Relaxed surfaces of Sr4LaSe5 (I4/mmm)

Miller indices refer to the conventional cell with roughly a = 4.4 Å, c = 31.3 Å. A slab's termination, or an adsorbate's site, needn't be the most stable one. Unless it was free, the lattice is the bulk crystal's, which may come from another functional.

A (001) slab (1 La, 5 Se and 4 Sr atoms), relaxed in RPBE with the first 2 atoms held:
10
Lattice="4.4627 0 0 0 4.4627 0 0 0 28.323" pbc="T T F"
Sr 0 0 14.118
Se 2.231 2.231 14.085
Se 2.231 2.231 7.805
Sr 0 0 7.916
Se 0 0 10.977
La 2.231 2.231 10.954
Se 0 0 17.295
Sr 2.231 2.231 17.326
Sr 0 0 20.413
Se 2.231 2.231 20.532

A (001) slab with H added as an adsorbate (1 H, 2 La, 10 Se and 8 Sr atoms), relaxed in RPBE with the first 8 atoms held:
21
Lattice="4.4627 4.4627 0 -4.4627 4.4627 0 0 0 28.323" pbc="T T F"
Se -2.231 2.231 6.541
Se 2.231 2.231 6.541
Sr 0 0 6.659
Sr 0 4.463 6.659
Sr -2.231 2.231 9.747
Sr 2.231 2.231 9.747
Se 0 0 9.778
Se 0 4.463 9.778
Se 2.233 2.241 12.995
Sr -4.455 4.463 12.959
Sr -0.005 4.463 12.96
Se 2.233 6.685 12.995
Se -4.402 4.463 16.121
Se -0.041 4.463 16.125
La 2.241 2.275 16.187
La 2.241 6.65 16.187
Se 2.26 2.467 19.082
Se 2.26 6.458 19.082
Sr -4.126 4.463 19.595
Sr -0.292 4.463 19.604
H -2.215 4.463 21.064

A (001) slab with H added as an adsorbate (1 H, 2 La, 10 Se and 8 Sr atoms), relaxed in RPBE with the first 8 atoms held:
21
Lattice="4.4627 4.4627 0 -4.4627 4.4627 0 0 0 28.323" pbc="T T F"
Se -2.231 2.231 6.541
Se 2.231 2.231 6.541
Sr 0 0 6.659
Sr 0 4.463 6.659
Sr -2.231 2.231 9.747
Sr 2.231 2.231 9.747
Se 0 0 9.778
Se 0 4.463 9.778
Sr 0.002 0.002 12.959
Se 2.235 2.235 12.991
Sr -0.001 4.462 12.964
Se 2.23 6.693 13.006
Se 0.009 0.009 16.094
La 2.232 2.232 16.189
Se -0.011 4.451 16.156
La 2.223 6.686 16.2
Se 2.266 2.266 19.093
Se 2.195 6.657 19.133
Sr -0.05 4.413 19.52
Sr 0.027 0.027 19.708
H 0.577 0.577 21.752

A (001) slab (2 La, 10 Se and 8 Sr atoms), relaxed in RPBE with the first 8 atoms held:
20
Lattice="4.4627 4.4627 0 -4.4627 4.4627 0 0 0 28.323" pbc="T T F"
Se -2.231 2.231 6.541
Se 2.231 2.231 6.541
Sr 0 0 6.659
Sr 0 4.463 6.659
Sr -2.231 2.231 9.747
Sr 2.231 2.231 9.747
Se 0 0 9.778
Se 0 4.463 9.778
Se -2.227 2.232 12.995
Sr -4.458 4.463 12.965
Sr 0.004 4.463 12.965
Se -2.227 6.693 12.995
La -2.223 2.229 16.13
Se -4.459 4.463 16.111
Se 0.012 4.463 16.11
La -2.223 6.696 16.13
Sr -4.443 4.463 19.17
Sr -0.002 4.463 19.169
Se -2.223 2.229 19.288
Se -2.223 6.697 19.288
